Relaxed crystal structures

RbAuS3 (C2/c), relaxed in r2SCAN+rVV10:
{"group": "C2/c", "cell": {"a": 6.262, "b": 12.578, "c": 7.169, "beta": 108.4}, "sites": [["Rb", "4e", 0, 0.1473, 0.25], ["Au", "4e", 0, 0.4217, 0.25], ["S", "4e", 0, 0.8104, 0.25], ["S", "8f", 0.2474, 0.4101, 0.0734]]}

Rb3TlAu6Se5 (P31m), relaxed in r2SCAN+rVV10:
{"group": "P31m", "cell": {"a": 10.167, "c": 5.065}, "sites": [["Rb", "3c", 0.3915, 0, 0], ["Tl", "1a", 0, 0, 0.4305], ["Au", "6d", 0.1687, 0.7177, 0.5288], ["Se", "2b", "1/3", "2/3", 0.2506], ["Se", "3c", 0.7592, 0, 0.8151]]}

Rb3TlAu6Se5 (P-62c), relaxed in r2SCAN+rVV10:
{"group": "P-62c", "cell": {"a": 10.162, "c": 9.807}, "sites": [["Rb", "6h", 0.4166, 0.0499, 0.25], ["Tl", "2a", 0, 0, 0], ["Au", "12i", 0.5577, 0.8422, 0.0831], ["Se", "4f", "1/3", "2/3", 0.5482], ["Se", "6h", 0.2258, 0.2431, 0.25]]}

Rb4AuS (R-3m), relaxed in r2SCAN+rVV10:
{"group": "R-3m", "cell": {"a": 5.551, "c": 28.154}, "sites": [["Rb", "6c", 0, 0, 0.13], ["Rb", "6c", 0, 0, 0.3825], ["Au", "3a", 0, 0, 0], ["S", "3b", 0, 0, 0.5]]}

Rb4AuS (P4/nmm), relaxed in r2SCAN+rVV10:
{"group": "P4/nmm", "origin": 2, "cell": {"a": 6.26, "c": 17.519}, "sites": [["S", "2c", 0.25, 0.25, 0.2473], ["Rb", "4f", 0.75, 0.25, 0.2695], ["Rb", "2c", 0.25, 0.25, 0.0697], ["Rb", "2c", 0.25, 0.25, 0.4291], ["Au", "2c", 0.25, 0.25, 0.6215]]}

Rb4Au6Se3S2 (P31m), relaxed in r2SCAN+rVV10:
{"group": "P31m", "cell": {"a": 10.059, "c": 5.088}, "sites": [["Rb", "1a", 0, 0, 0], ["Rb", "3c", 0.406, 0, 0.3261], ["Au", "6d", 0.1744, 0.7183, 0.8034], ["Se", "3c", 0.7539, 0, 0.5207], ["S", "2b", "1/3", "2/3", 0.0632]]}

Rb4Au6Se3S2 (P-62c), relaxed in r2SCAN+rVV10:
{"group": "P-62c", "cell": {"a": 10.083, "c": 9.949}, "sites": [["Rb", "6h", 0.4256, 0.0617, 0.25], ["Rb", "2a", 0, 0, 0], ["Au", "12i", 0.5442, 0.8296, 0.0821], ["S", "4f", "1/3", "2/3", 0.5491], ["Se", "6h", 0.2319, 0.2607, 0.25]]}

RbZnAuS2 (Cmme), relaxed in r2SCAN+rVV10:
{"group": "Cmme", "cell": {"a": 6.005, "b": 12.956, "c": 6.262}, "sites": [["Rb", "4g", 0, 0.25, 0.2606], ["Zn", "4a", 0.25, 0, 0], ["Au", "4d", 0, 0, 0.5], ["S", "8m", 0, 0.1044, 0.8023]]}
